Relaxed structures: Co3Ag on amorphous Al2O3

The learned potential PET-MAD made the oxide and the electrode by melting and quenching. DFT then relaxed the atoms toward forces of 0.1 eV/Å.

A periodic stack of oxide and electrode (Ag24Al58Co72O87), relaxed in r2SCAN:
241
Lattice="10.5 0 0 0 10.5 0 0 0 26.9401" pbc="T T T"
Al 10.174 3.594 0.32
O 2.197 6.187 0.447
O 7.222 5.953 0.572
Al 0.552 6.606 0.591
O 1.459 3.479 0.982
O 4.58 1.96 1.088
O 9.372 2.157 1.117
O 4.414 4.869 1.111
O 10.117 5.198 1.221
O 6.974 0.47 1.324
O 6.83 3.488 1.283
O 2.797 9.844 1.258
Al 5.19 0.145 1.377
Al 10.242 0.621 1.498
Al 7.693 2.015 1.668
Al 7.563 9.264 1.651
O 0.562 7.985 1.765
O 5.784 8.88 1.841
Al 5.159 3.433 1.896
Al 3.103 5.8 1.867
O 1.162 1.29 2.21
Al 7.259 6.146 2.342
Al 2.118 8.611 2.316
O 9.238 9.873 2.291
O 8.086 7.71 2.53
O 3.376 7.433 2.58
Al 1.626 3.121 2.717
Al 2.728 0.617 2.793
Al 9.853 4.959 2.966
Al 9.724 8.164 3.038
O 4.496 0.287 3.068
Al 5.02 7.908 3.121
O 2.395 4.889 3.224
O 8.139 4.859 3.197
O 5.764 6.31 3.254
O 7.735 2.108 3.387
O 2.882 2.237 3.585
O 0.112 3.514 3.607
O 5.582 3.668 3.586
O 10.236 6.468 3.639
O 1.881 9.741 3.682
Al 7.366 3.661 4.298
Al 5.146 0.05 4.732
Al 5.124 5.031 4.683
O 10.165 8.58 4.749
O 5.075 8.771 4.654
O 9.972 0.846 4.784
Al 8.205 1.181 4.814
Al 2.587 5.362 5.033
Al 0.645 10.004 5.001
O 6.766 0.386 5.222
Al 10.375 2.587 5.163
O 4.029 6.414 5.178
Al 3.056 2.426 5.348
Al 10.319 6.865 5.356
O 8.626 2.865 5.505
O 3.727 4.042 5.475
O 6.653 4.786 5.537
O 3.867 0.86 5.764
O 1.417 2.661 5.902
O 1.264 6.053 5.87
Al 4.756 7.769 6.105
O 8.911 6.417 6.219
O 1.375 10.132 6.526
Al 7.337 5.92 6.738
O 6.165 7.179 6.901
O 3.801 8.803 7.089
Al 3.007 10.352 7.104
Ag 8.037 1.842 8.006
Ag 9.651 7.193 8.249
Ag 1.445 5.547 8.278
Ag 10.167 9.968 8.277
Ag 2.376 2.459 8.498
Ag 6.513 4.15 8.518
Ag 7.293 9.702 8.551
Ag 9.266 4.36 8.708
Ag 5.163 1.651 8.957
Ag 3.019 7.885 9.073
Ag 5.819 7.194 9.4
Ag 3.898 4.632 9.482
Ag 2.047 0.052 9.692
Ag 10.227 1.867 9.714
Co 4.579 9.888 10.22
Co 0.395 8.118 10.321
Co 1.229 3.988 10.385
Co 8.425 7.64 10.407
Co 7.475 1.327 10.534
Co 7.4 5.389 10.643
Co 10.158 5.872 10.697
Co 9.032 9.975 10.689
Co 2.118 6.228 10.837
Co 5.965 3.391 10.957
Co 6.697 9.345 11.035
Co 3.636 2.381 11.088
Co 8.739 3.667 11.329
Co 2.292 8.541 11.626
Co 4.565 7.986 11.69
Co 4.853 5.583 11.787
Co 5.562 0.891 11.901
Co 1.368 1.986 11.868
Co 0.51 10.139 11.915
Co 3.257 0.226 12.034
Co 6.813 7.221 12.007
Co 2.8 4.34 12.107
Co 9.52 1.541 12.249
Co 9.52 8.223 12.369
Co 0.213 4.08 12.494
Co 7.274 2.389 12.677
Co 8.806 5.888 12.651
Co 0.716 6.339 12.796
Co 7.849 10.389 12.781
Co 4.941 3.001 13.042
Co 6.681 4.872 12.988
Co 3.004 6.648 13.198
Co 5.728 9.458 13.331
Co 2.731 2.451 13.728
Co 1.131 8.477 13.714
Co 3.503 8.864 13.744
Co 1.708 0.281 13.808
Co 8.728 3.774 13.927
Co 5.423 7.024 13.871
Co 7.688 8.103 13.953
Co 4.153 0.675 14.124
Co 0.352 2.455 14.109
Co 4.313 4.943 14.149
Co 9.669 9.741 14.181
Co 1.941 4.624 14.286
Co 6.241 1.305 14.381
Co 8.723 1.381 14.499
Co 9.744 7.158 14.56
Co 6.565 3.577 15.001
Co 7.756 5.88 15.052
Co 10.328 4.786 15.218
Co 1.457 6.71 15.254
Co 7.221 9.96 15.286
Co 4.256 3.022 15.516
Co 3.755 7.127 15.517
Co 0.528 0.551 15.677
Co 4.777 9.485 15.712
Co 2.363 9.135 15.784
Co 2.849 0.956 16.003
Co 1.668 2.978 15.983
Co 6.205 7.691 15.99
Co 5.531 5.471 16.128
Co 0.187 8.675 16.112
Co 9.838 2.526 16.23
Co 7.449 1.789 16.419
Co 3.048 5.002 16.394
Co 8.387 8.149 16.373
Co 5.219 1.147 16.593
Co 9.059 0.03 16.666
Co 8.302 4.216 16.686
Co 9.642 6.34 16.901
Co 7.284 6.113 17.748
Ag 5.974 3.506 17.787
Ag 1.698 6.989 17.796
Ag 6.659 9.724 17.826
Ag 3.36 2.537 18.036
Ag 0.31 4.324 18.018
Ag 4.552 7.268 18.015
Ag 3.545 10.055 18.126
Ag 0.978 0.966 18.165
Ag 8.84 2.035 18.524
Ag 9.891 8.799 18.488
O 2.891 3.886 19.798
O 7.247 5.472 19.926
Al 8.841 4.689 20.049
O 3.933 8.821 20.117
O 6.963 10.393 20.443
Al 1.928 2.613 20.494
Al 2.702 5.439 20.52
O 8.463 2.916 20.673
O 0.44 3.577 20.746
O 1.768 7.045 20.687
O 9.569 8.447 20.652
Al 5.388 9.497 20.783
Al 6.056 6.235 20.947
O 6.435 7.988 20.89
O 0.833 1.15 20.964
O 4.32 5.926 21.046
Al 7.967 8.964 20.988
Al 7.354 1.538 21.159
O 9.77 5.686 21.352
Al 0.103 7.267 21.394
Al 9.947 2.174 21.497
Al 3.006 8.166 21.453
O 5.963 2.177 21.842
O 2.951 1.983 21.944
O 8.795 0.853 22.08
O 2.098 4.998 22.248
O 1.955 9.362 22.224
Al 1.871 0.613 22.278
O 4.792 10.14 22.258
Al 0.361 4.578 22.356
Al 4.507 2.36 22.713
O 6.503 6.079 22.744
O 7.953 8.873 22.758
O 10.354 2.988 23.018
Al 3.581 5.563 23.034
O 3.577 7.401 22.956
O 4.693 4.102 23.157
O 0.299 7.562 23.203
Al 6.89 7.675 23.475
Al 8.656 10.363 23.567
Al 6.324 4.567 23.714
O 7.702 3.453 23.817
Al 1.153 9.069 23.841
O 1.096 0.432 23.867
Al 5.391 10.318 23.854
O 10.122 5.176 24.027
O 7.042 0.342 24.175
O 4.605 1.405 24.272
O 5.556 8.558 24.275
Al 9.519 3.539 24.495
Al 9.724 6.802 24.471
O 9.789 9.37 24.558
Al 7.459 1.936 24.733
O 9.172 1.474 24.804
O 3.454 5.888 24.794
O 7.913 7.056 24.815
Al 3.977 7.646 24.767
O 2.584 8.886 25.155
Al 0.376 1.087 25.374
O 6.029 4.929 25.441
O 0.516 2.96 25.69
O 6.481 2.443 26.034
O 3.725 3.433 25.959
Al 4.784 1.909 26.086
O 8.813 3.993 26.147
O 10.282 7.351 26.12
O 2.126 1.129 26.16
Al 4.354 5.261 26.186
Al 9.495 8.982 26.249
O 5.008 7.126 26.272
Al 6.815 7.243 26.348
Al 2.169 2.87 26.446
Al 2.967 10.11 26.447
O 4.685 0.055 26.49
Al 7.146 4.254 26.659
O 10.388 10.425 26.796
O 7.871 8.683 26.894

A periodic stack of oxide and electrode (Ag24Al58Co72O87), relaxed in r2SCAN:
241
Lattice="10.5 0 0 0 10.5 0 0 0 27.2129" pbc="T T T"
O 1.644 2.272 0.041
Al 3.098 6.188 0.266
O 6.433 3.618 0.36
O 9.213 4.811 0.415
Al 0.586 0.75 0.471
Al 6.034 1.941 0.649
O 6.519 6.099 0.576
O 4.262 1.612 0.747
O 3.712 4.45 0.652
O 1.964 10.124 0.931
Al 3.789 10.378 0.925
O 1.335 6.225 0.99
Al 3.08 2.888 1.056
Al 7.563 4.793 1.148
Al 1.341 8.155 1.093
Al 5.93 7.745 1.205
O 10.043 8.48 1.347
O 4.265 6.972 1.549
Al 10.37 5.506 1.571
O 5.189 9.641 1.738
O 10.404 1.395 1.963
O 6.481 1.581 2.302
O 9.162 6.428 2.491
O 8.322 9.974 2.596
O 2.556 2.634 2.735
O 0.456 4.332 2.732
O 6.895 7.854 2.664
O 2.138 8.045 2.71
O 7.645 4.306 2.824
Al 8.747 8.211 2.83
Al 6.549 10.323 2.767
Al 0.779 2.617 2.93
Al 3.513 6.856 3.163
Al 9.478 0.655 3.413
Al 6.898 2.876 3.628
O 2.898 5.283 3.722
Al 8.299 5.694 3.909
O 8.164 1.659 4.136
O 5.134 3.204 4.136
Al 1.278 8.617 4.111
Al 3.301 3.482 4.202
O 0.2 1.765 4.328
Al 1.038 5.201 4.312
O 10.37 9.675 4.255
O 6.196 9.742 4.383
O 4.488 7.6 4.494
Al 6.389 7.845 4.457
O 8.456 7.66 4.566
O 6.635 6.019 4.665
O 9.718 5.114 4.827
O 1.069 6.986 4.835
O 2.476 9.515 5.013
O 1.664 3.716 5.163
O 7.348 3.545 5.452
O 3.556 1.983 5.571
Al 3.645 8.407 5.83
Al 8.152 1.939 5.938
Al 0.696 2.382 5.896
Al 5.206 2.665 5.911
Al 2.931 0.424 6.068
Al 6.596 5.019 6.109
Al 6.152 10.096 6.125
Al 10.281 10.066 6.113
O 6.367 1.356 6.295
O 8.793 0.345 6.399
Al 8.404 7.657 6.371
O 6.778 8.4 6.391
O 1.181 0.715 6.508
Al 9.502 4.775 6.545
O 4.389 9.881 6.522
O 9.653 2.986 6.586
O 5.187 4.224 6.749
Al 0.95 7.121 6.657
O 10.088 8.359 6.729
O 8.072 5.876 6.86
O 2.591 7.605 6.933
O 0.335 5.632 7.248
Ag 3.115 1.935 8.914
Ag 0.511 3.008 8.883
Ag 5.494 3.482 9.001
Ag 2.904 4.712 8.992
Ag 3.26 7.498 9.076
Ag 6.269 8.071 9.325
Ag 8.26 10.146 9.284
Ag 7.972 2.35 9.525
Ag 7.799 5.308 9.512
Ag 5.439 0.539 9.637
Ag 0.28 5.881 9.681
Ag 10.442 0.928 10.599
Ag 5.148 5.781 10.584
Ag 8.828 7.772 10.613
Ag 1.027 8.608 10.868
Ag 2.725 0.462 11.184
Ag 2.025 3.279 11.229
Ag 9.658 3.662 11.212
Co 4.718 2.517 11.343
Ag 4.242 8.685 11.252
Ag 2.507 6.221 11.374
Co 6.79 9.672 11.423
Co 6.691 3.752 11.51
Co 7.998 5.703 12.119
Co 7.332 1.464 12.176
Co 6.531 7.503 12.151
Co 8.954 10 12.246
Co 5.173 0.554 12.513
Ag 10.498 6.078 12.459
Co 4.048 4.365 12.769
Co 0.799 10.328 12.94
Co 4.465 6.693 13.132
Co 9.568 1.597 13.254
Co 3.407 2.153 13.305
Co 8.162 3.538 13.321
Co 0.722 3.803 13.433
Co 8.524 7.812 13.445
Co 6.256 5.155 13.499
Co 2.607 8.198 13.5
Co 5.715 2.809 13.634
Co 0.341 8.266 13.63
Co 4.806 9.003 13.793
Co 7.048 9.717 13.81
Co 2.991 10.471 13.828
Co 2.4 5.84 13.983
Co 1.173 1.683 14.235
Co 6.367 7.359 14.449
Co 8.509 5.694 14.501
Co 9.318 9.851 14.524
Co 7.578 1.535 14.566
Co 5.3 0.73 14.843
Co 2.523 3.626 14.918
Co 4.512 4.872 15.033
Co 9.714 3.46 15.186
Co 0.451 5.501 15.181
Co 7.304 3.724 15.482
Co 4.141 7.173 15.496
Co 1.03 10.08 15.511
Co 9.878 7.52 15.573
Co 1.761 7.673 15.642
Co 3.181 1.432 15.691
Co 9.507 1.202 15.858
Co 5.633 9.07 15.999
Co 6.445 5.738 16.117
Co 3.353 9.495 16.058
Co 7.506 10.297 16.149
Co 5.073 2.914 16.195
Co 7.743 7.707 16.255
Co 1.059 2.227 16.43
Co 2.549 5.502 16.386
Co 8.938 5.441 16.767
Co 9.583 9.386 16.938
Co 7.042 1.9 17.082
Co 5.022 0.622 17.187
Co 0.6 4.329 17.219
Co 2.979 3.347 17.302
Co 9.225 2.901 17.501
Co 4.639 5.184 17.564
Co 0.726 6.671 17.572
Co 5.433 7.442 17.553
Co 1.54 9.072 17.651
Co 0.325 0.599 17.776
Co 2.706 0.768 17.843
Co 6.998 4.216 17.847
Co 3.115 7.253 17.774
Co 7.151 9.014 18.12
Co 8.555 0.543 18.22
Co 9.214 7.51 18.171
Co 4.235 9.296 18.399
Co 7.202 6.403 18.531
Co 1.206 2.654 18.76
Co 2.297 5.126 18.762
Ag 4.915 2.72 18.903
Co 6.371 0.414 19.053
Ag 9.474 4.985 19.267
Ag 7.852 2.572 19.702
Al 10.41 0.721 20.123
O 3.656 8.606 20.189
O 6.75 7.061 20.471
O 0.575 2.322 20.56
O 0.668 9.606 20.565
O 2.175 5.204 20.658
Al 5.073 7.735 20.847
O 6.081 3.39 20.945
Al 6.304 5.159 20.853
Al 2.24 9.097 21.113
O 4.716 5.937 21.215
Al 0.763 6.192 21.161
O 9.27 0.365 21.43
O 9.802 7.262 21.385
Al 8.06 7.055 21.675
Al 9.767 9.143 21.746
Al 3.468 4.783 21.877
O 1.864 7.51 21.865
O 6.951 0.866 22.108
Al 0.794 3.091 22.096
O 5.385 8.983 22.105
Al 6.02 2.368 22.445
O 2.519 3.249 22.362
O 7.375 5.572 22.386
O 8.098 8.633 22.433
O 0.302 4.846 22.452
O 2.585 10.221 22.489
Al 8.649 1.392 22.832
Al 6.911 9.81 22.98
O 4.809 3.797 23.053
O 4.659 1.245 23.158
O 10.483 1.854 23.15
Al 4.301 9.914 23.208
O 7.604 2.93 23.289
O 0.089 9.443 23.273
O 3.234 5.71 23.44
Al 2.458 7.24 23.477
Al 1.194 0.347 23.623
Al 3.528 2.49 23.609
Al 7.452 4.588 23.878
Al 0.149 5.39 24.112
O 8.289 0.324 24.248
O 3.434 8.508 24.192
O 0.906 6.971 24.338
O 5.828 9.706 24.399
O 2.166 1.589 24.472
Al 4.396 4.912 24.529
O 8.979 5.09 24.681
Al 0.109 8.546 24.772
O 6.138 4.811 25.09
O 3.506 3.482 25.187
O 1.327 9.786 25.317
O 0.738 4.248 25.4
Al 1.896 2.912 25.601
Al 8.417 1.013 25.84
O 9.396 8.034 25.824
Al 2.863 9.04 25.76
O 4.179 5.993 26.035
O 9.087 2.525 26.087
Al 9.553 4.108 26.052
Al 5.999 9.833 26.106
O 4.25 9.829 26.51
O 6.75 0.892 26.61
Al 5.454 4.986 26.837
O 9.556 0.079 26.912
O 2.431 7.836 26.918
O 7.016 8.756 27.178
Al 8.903 8.914 27.185

A periodic stack of oxide and electrode (Ag24Al58Co72O87), relaxed in r2SCAN:
241
Lattice="10.5 0 0 0 10.5 0 0 0 27.8476" pbc="T T T"
O 5.03 2.642 0.035
O 4.405 5.576 0.004
O 0.157 7.629 0.117
O 6.363 0.11 0.189
O 7.217 4.364 0.243
Al 6.262 8.898 0.286
Al 5.532 4.291 0.486
O 0.823 1.915 0.584
O 7.95 8.37 0.729
Al 1.035 3.686 0.763
Al 2.89 5.537 0.95
Al 6.108 1.535 1.056
O 4.814 8.551 1.179
O 0.944 9.815 1.174
Al 8.359 3.819 1.41
O 2.624 3.896 1.638
O 10.095 4.203 1.628
O 7.782 2.094 1.722
O 2.174 6.884 1.818
Al 0.755 8.093 1.862
Al 1.175 0.843 1.998
O 5.214 4.264 2.271
O 5.109 1.637 2.546
O 6.527 7.054 2.586
O 9.693 7.233 2.553
Al 8.078 8.011 2.558
O 2.691 1.264 2.747
Al 3.744 2.999 2.722
O 8.082 4.827 2.829
Al 4.961 7.917 2.756
Al 8.507 0.981 2.89
O 7.927 9.807 2.983
O 10.283 1.005 3.063
Al 6.419 5.335 3.053
Al 9.788 5.504 3.216
Al 4.139 0.46 3.441
O 4.133 6.563 3.552
Al 2.332 6.754 3.656
O 1.397 8.351 3.678
O 1.01 5.559 3.812
O 4.688 9.317 3.86
O 3.202 3.45 4.42
O 7.876 7.874 4.602
O 8.358 1.27 4.672
O 6.312 5.33 4.783
Al 7.993 9.616 4.8
Al 10.307 0.916 4.882
O 9.466 5.381 5.035
O 4.144 1.047 5.082
Al 0.715 8.899 5.248
O 9.683 9.762 5.198
O 0.218 2.581 5.265
Al 4.346 6.069 5.426
O 1.4 0.086 5.489
O 2.616 6.412 5.464
Al 1.795 3.33 5.639
Al 0.802 6.043 5.633
Al 7.039 6.775 5.633
Al 5.09 9.281 5.699
Al 4.3 2.83 5.786
O 6.647 10.18 5.803
O 5.397 7.516 5.862
Al 9.701 3.923 5.967
O 5.999 2.554 6.062
Al 7.408 1.502 6.231
Al 2.905 0.548 6.281
O 0.438 7.594 6.343
Al 6.557 4.272 6.357
O 4.654 4.565 6.398
O 8.202 3.277 6.559
O 0.848 4.529 6.569
O 2.792 2.313 6.716
O 3.772 9.631 6.797
O 7.264 5.769 7.023
Ag 8.657 10.453 8.196
Ag 0.884 0.177 8.48
Ag 0.317 7.744 8.734
Ag 8.241 6.258 8.854
Ag 3.208 8.736 8.919
Ag 8.295 2.547 9.079
Ag 6.194 0.325 9.338
Ag 3.397 1.05 9.534
Ag 5.959 7.728 9.612
Ag 2.475 3.8 9.868
Ag 5.31 3.22 9.988
Ag 10.249 4.665 10.01
Co 8.656 8.605 10.294
Co 3.641 6.271 10.38
Co 0.551 9.484 10.726
Co 9.171 0.468 10.807
Co 0.99 1.513 10.754
Co 7.698 4.167 11.131
Co 4.57 9.208 11.235
Co 8.328 6.406 11.313
Co 2.405 7.995 11.33
Co 7.234 1.877 11.445
Co 5.794 5.544 11.451
Co 10.421 7.263 11.486
Co 5.041 0.902 11.73
Co 9.502 2.636 11.654
Co 7.089 10.029 11.736
Co 1.573 5.706 11.752
Co 2.534 10.435 11.832
Co 3.162 2.247 12.075
Co 3.658 4.691 12.134
Co 6.813 7.81 12.115
Co 1.189 3.405 12.26
Co 4.54 7.219 12.472
Co 9.237 9.206 12.467
Co 5.502 3.274 12.616
Co 9.69 4.906 12.634
Co 0.453 0.695 12.871
Co 0.969 8.769 13.052
Co 7.268 5.351 13.255
Co 8.711 0.853 13.447
Co 7.777 3.155 13.43
Co 3.174 8.982 13.537
Co 6.448 0.968 13.612
Co 2.734 6.475 13.632
Co 8.717 7.168 13.646
Co 5.394 9.357 13.566
Co 3.844 0.831 13.887
Co 10.068 2.827 13.929
Co 0.389 6.615 13.876
Co 3.493 3.461 14.167
Co 4.965 5.296 14.167
Co 7.611 9.263 14.191
Co 1.3 4.539 14.326
Co 6.28 7.196 14.259
Co 1.71 2.089 14.533
Co 5.688 2.691 14.844
Co 9.941 9.303 14.776
Co 1.647 10.324 14.845
Co 9.302 4.964 14.941
Co 4.245 7.744 15.203
Co 1.702 7.916 15.305
Co 10.178 1.023 15.449
Co 6.886 4.581 15.567
Co 5.502 0.199 15.69
Co 8.274 2.69 15.674
Co 7.817 0.448 15.795
Co 3.071 5.665 15.797
Co 7.789 6.68 15.861
Co 3.743 1.766 16.046
Co 9.912 7.3 16.009
Co 0.024 3.253 16.248
Co 6.429 8.57 16.166
Co 3.369 9.736 16.199
Co 4.657 4.056 16.409
Co 0.816 5.606 16.421
Co 2.28 3.578 16.482
Co 5.378 6.338 16.648
Co 8.649 9.072 16.848
Co 6.227 2.093 17.061
Co 2.918 7.506 17.214
Ag 1.64 1.218 17.509
Ag 0.744 9.167 17.463
Ag 8.879 4.827 17.608
Co 4.855 8.619 17.783
Co 4.517 0.485 17.883
Ag 9.18 1.214 17.938
Co 6.78 10.225 17.931
Ag 6.382 4.358 18.424
Ag 2.334 5.285 18.534
Ag 7.411 7.169 18.465
Ag 3.845 2.89 18.632
Ag 0.358 3.357 18.874
Ag 10.257 6.815 18.953
Ag 4.827 6.425 19.193
Ag 8.939 9.297 19.427
Al 7.82 4.156 20.603
O 5.745 0.081 20.729
O 9.289 3.254 20.697
O 4.103 7.944 20.725
O 2.356 5.362 20.872
O 1.245 7.967 21.094
Al 2.705 7.024 21.199
O 1.242 2.571 21.427
O 6.47 3.067 21.403
Al 4.608 9.467 21.44
O 2.987 10.41 21.473
Al 9.298 6.95 21.594
O 0.156 0.261 21.662
Al 6.646 1.239 21.659
O 3.626 2.941 21.712
Al 1.427 9.556 21.717
Al 9.996 2.093 21.811
O 8.043 5.606 21.773
O 8.72 8.577 21.826
Al 2.136 4.019 21.885
O 8.366 1.069 21.958
Al 2.575 1.518 22.043
Al 5.069 3.732 22.274
O 5.267 5.502 22.465
Al 9.175 10.094 22.47
O 2.916 6.955 23.004
O 5.011 8.877 23.103
Al 6.943 5.456 23.152
O 10.197 6.673 23.185
O 5.986 1.008 23.29
O 10.166 2.721 23.549
Al 4.683 7.046 23.512
O 1.327 9.139 23.451
Al 1.326 7.402 23.639
O 2.035 1.235 23.711
O 2.106 4.133 23.689
O 7.307 3.889 23.901
O 4.865 3.44 24.037
O 6.579 6.884 24.104
O 9.588 10.312 24.181
Al 6.21 2.303 24.537
Al 5.383 10.146 24.511
Al 0.877 0.001 24.552
Al 1.325 2.66 24.589
Al 8.845 3.298 24.587
Al 3.543 4.341 24.783
Al 9.806 6.281 24.93
O 4.186 6.015 25.099
O 7.081 9.641 25.131
O 7.892 1.913 25.291
O 0.976 6.783 25.288
O 9.518 4.672 25.385
Al 7.142 7.892 25.397
Al 8.479 0.247 25.509
O 5.119 1.224 25.527
O 4.311 9.091 25.53
O 0.553 1.506 25.727
O 8.819 7.528 25.845
O 2.877 3.105 25.885
O 1.326 9.614 26.049
Al 4.463 6.949 26.618
Al 2.992 9.404 26.598
Al 3.926 1.835 26.659
O 6.091 7.638 26.794
Al 1.339 6.821 26.983
O 9.418 10.215 26.95
O 2.897 7.647 27.111
Al 0.783 0.47 27.211
O 2.93 0.538 27.301
Al 9.252 8.486 27.384
O 1.554 5.17 27.633

A periodic stack of oxide and electrode (Ag24Al58Co72O87), relaxed in r2SCAN:
241
Lattice="10.5 0 0 0 10.5 0 0 0 28.0726" pbc="T T T"
O 7.575 9.935 0.108
Al 3.419 1.598 0.224
O 4.25 3.187 0.161
O 5.362 7.862 0.45
O 4.62 0.181 0.502
Al 9.061 5.614 0.458
Al 1.958 5.887 0.643
O 8.474 3.892 0.692
Al 3.888 8.966 0.729
Al 9.433 9.901 0.739
Al 5.859 3.578 0.771
O 0.859 9.881 0.781
O 6.736 2.041 0.934
Al 6.314 0.307 0.952
O 9.522 1.142 0.989
O 0.241 5.476 0.992
O 7.929 6.699 1.046
O 2.487 7.473 1.176
Al 0.918 1.142 1.435
Al 6.362 6.839 1.645
Al 8.484 2.383 1.695
O 5.51 5.134 1.719
O 2.811 1.631 2.008
O 2.379 4.883 2.125
O 9.096 9.185 2.3
O 0.234 2.74 2.414
Al 0.634 4.467 2.493
O 3.665 9.254 2.503
O 6.38 10.079 2.586
Al 4.03 5.051 2.79
Al 2.728 7.813 2.879
O 0.697 0.297 3.183
O 7.791 2.355 3.269
O 6.659 7.596 3.282
O 4.026 6.704 3.379
Al 10.473 9.207 3.44
Al 3.463 2.217 3.537
Al 7.71 9.173 3.486
Al 4.87 9.934 3.6
O 1.258 8.003 3.818
O 4.332 3.75 3.9
O 10.257 4.941 3.862
O 4.831 1.156 3.97
Al 0.511 1.848 3.955
Al 6.607 1.651 4.309
O 2.004 2.646 4.501
Al 5.366 7.235 4.473
O 9.158 8.826 4.625
O 7.392 0.113 4.866
O 4.846 8.816 4.94
O 10 1.447 5.274
O 5.65 5.732 5.319
O 2.124 5.752 5.338
Al 9.893 5.043 5.527
Al 1.317 7.259 5.543
O 6.304 2.721 5.681
Al 2.123 4.056 5.711
Al 5.052 4.039 5.814
Al 8.736 0.393 5.965
O 10.178 6.725 6.062
O 8.308 4.651 6.172
Al 9.022 8.057 6.229
O 0.442 3.819 6.391
Al 6.968 5.812 6.548
O 7.461 7.434 6.526
O 1.555 8.678 6.506
O 3.546 3.673 6.584
Al 10.358 2.22 6.904
Al 7.426 3.263 7.007
O 9.445 9.611 7.013
O 8.548 1.857 7.112
Ag 4.036 8.483 7.273
O 6.139 4.486 7.398
O 0.927 1.009 7.46
Al 0.727 9.77 7.592
Ag 2.683 3.722 8.829
Ag 10.418 5.268 8.846
Ag 7.537 1.236 9.245
Ag 5.607 9.721 9.176
Ag 3.147 6.462 9.268
Ag 4.447 1.712 9.632
Ag 5.34 4.617 9.602
Ag 2.794 9.17 9.568
Ag 8.453 7.215 9.726
Ag 1.508 1.071 9.753
Co 8.302 3.923 9.966
Ag 9.786 9.873 10.043
Ag 5.586 7.335 10.332
Co 10.392 3.115 10.501
Ag 0.71 7.535 10.482
Co 1.596 5.01 10.881
Co 6.61 2.873 11.071
Co 2.293 2.874 11.336
Co 6.083 0.476 11.441
Co 9.703 5.337 11.447
Co 7.328 5.576 11.459
Co 7.594 9.082 11.474
Co 3.824 10.343 11.644
Co 8.444 1.223 11.651
Co 3.855 4.741 11.757
Co 1.448 9.875 11.891
Ag 3.17 7.537 12.12
Co 0.202 1.465 12.241
Co 4.499 2.387 12.176
Co 9.301 7.424 12.449
Co 8.605 3.451 12.52
Co 0.532 3.794 12.691
Co 9.516 9.842 12.703
Co 5.591 6.535 12.81
Co 2.508 1.167 12.942
Co 6.022 4.245 12.926
Co 1.054 6.072 12.904
Co 5.377 8.979 12.862
Co 6.731 1.951 13.185
Co 0.811 8.337 13.459
Co 7.343 10.264 13.505
Co 2.786 3.457 13.59
Co 8.08 5.552 13.7
Co 7.384 7.786 13.651
Co 4.819 0.598 13.752
Co 3.858 5.461 14.029
Co 2.985 9.461 14.123
Co 0.749 0.085 14.22
Co 9.037 1.42 14.223
Co 0.831 2.423 14.561
Co 4.874 2.876 14.551
Co 9.649 4.135 14.641
Co 10.045 6.725 14.702
Co 7.344 3.394 14.812
Co 2.301 7.09 14.82
Co 4.717 7.717 14.765
Co 1.388 4.939 14.932
Co 6.11 5.64 15.049
Co 9.255 9.161 14.978
Co 2.887 1.338 15.218
Co 6.513 1.175 15.415
Co 6.776 9.197 15.438
Co 7.889 7.014 15.891
Co 1.014 8.824 15.87
Co 4.553 9.996 15.854
Co 3.139 3.693 16.008
Co 0.363 0.944 16.315
Co 9.121 2.635 16.348
Co 4.121 5.869 16.346
Co 8.486 0.338 16.526
Co 5.515 3.86 16.546
Co 0.772 3.47 16.673
Co 7.793 4.629 16.671
Co 9.886 5.356 16.652
Co 3.231 8.101 16.691
Co 4.579 1.721 16.884
Co 10.017 7.603 17.036
Co 5.628 7.974 17.027
Co 2.422 10.32 16.977
Co 2.321 2.068 17.526
Co 7.053 2.335 17.457
Ag 1.79 5.823 17.529
Co 6.254 10.493 17.473
Co 7.879 8.687 17.57
Co 6.14 5.848 17.65
Co 8.328 6.468 18.273
Co 4.252 9.561 18.268
Ag 10.222 9.885 18.317
Ag 3.968 4.032 18.614
Ag 10.281 2.126 18.679
Ag 1.767 8.258 18.844
Ag 4.151 6.89 18.973
Ag 7.873 0.557 19.303
Ag 5.065 1.326 19.501
Ag 2.308 0.46 19.551
O 8.776 6.039 20.081
Al 9.673 4.732 20.84
O 3.318 4.062 20.921
Al 9.634 7.337 20.91
O 0.226 8.659 20.9
O 0.099 3.2 20.955
O 8.837 0.794 21.332
Al 1.926 3.092 21.461
O 6.079 5.946 21.573
O 0.235 5.953 21.552
O 1.978 1.358 21.663
O 8.334 3.898 21.788
Al 4.458 5.092 21.762
Al 9.296 2.336 21.907
O 8.245 8.171 21.871
Al 8.656 9.894 22.333
O 3.406 6.423 22.423
Al 0.983 8.934 22.419
O 2.679 9.394 22.445
Al 6.807 7.296 22.479
Al 6.998 4.733 22.569
Al 3.195 0.681 22.735
Al 1.661 5.877 22.708
O 5.451 3.976 22.931
O 1.624 4.094 22.913
O 5.521 8.303 23.123
Al 3.689 8.075 23.189
O 10.207 9.834 23.294
O 1.119 7.446 23.4
O 7.393 10.378 23.487
O 3.387 2.281 23.582
O 9.303 2.231 23.671
O 7.474 6.075 23.712
O 4.27 10.463 24.013
Al 5.875 9.79 24.126
Al 4.964 2.795 24.22
Al 2.447 3.711 24.473
O 9.934 5.208 24.647
Al 7.996 1.394 24.741
O 6.35 1.939 24.744
O 2.104 5.589 24.761
Al 9.98 3.429 24.861
O 3.319 8.17 24.908
Al 0.553 6.645 24.961
O 9.613 7.769 24.989
Al 10.047 9.525 25.023
O 1.103 2.785 25.311
Al 8.446 6.418 25.253
O 4.026 3.796 25.365
O 8.63 10.421 25.626
Al 3.741 9.827 25.763
O 8.682 2.779 25.933
O 5.525 9.332 25.889
O 0.96 10.2 25.879
Al 2.961 6.705 25.983
O 4.747 6.337 26.207
O 7.354 7.62 26.17
Al 1.6 1.353 26.29
O 3.322 0.992 26.366
O 1.27 7.294 26.504
Al 5.686 7.703 26.711
Al 8.106 9.116 26.747
O 8.695 5.443 26.777
Al 4.429 4.574 26.882
Al 7.924 3.871 27.036
O 6.23 4.235 27.216
Al 1.142 8.938 27.341
O 3.024 9.017 27.263
O 2.871 5.383 27.354
O 9.73 8.822 27.388
O 1.59 1.816 27.965
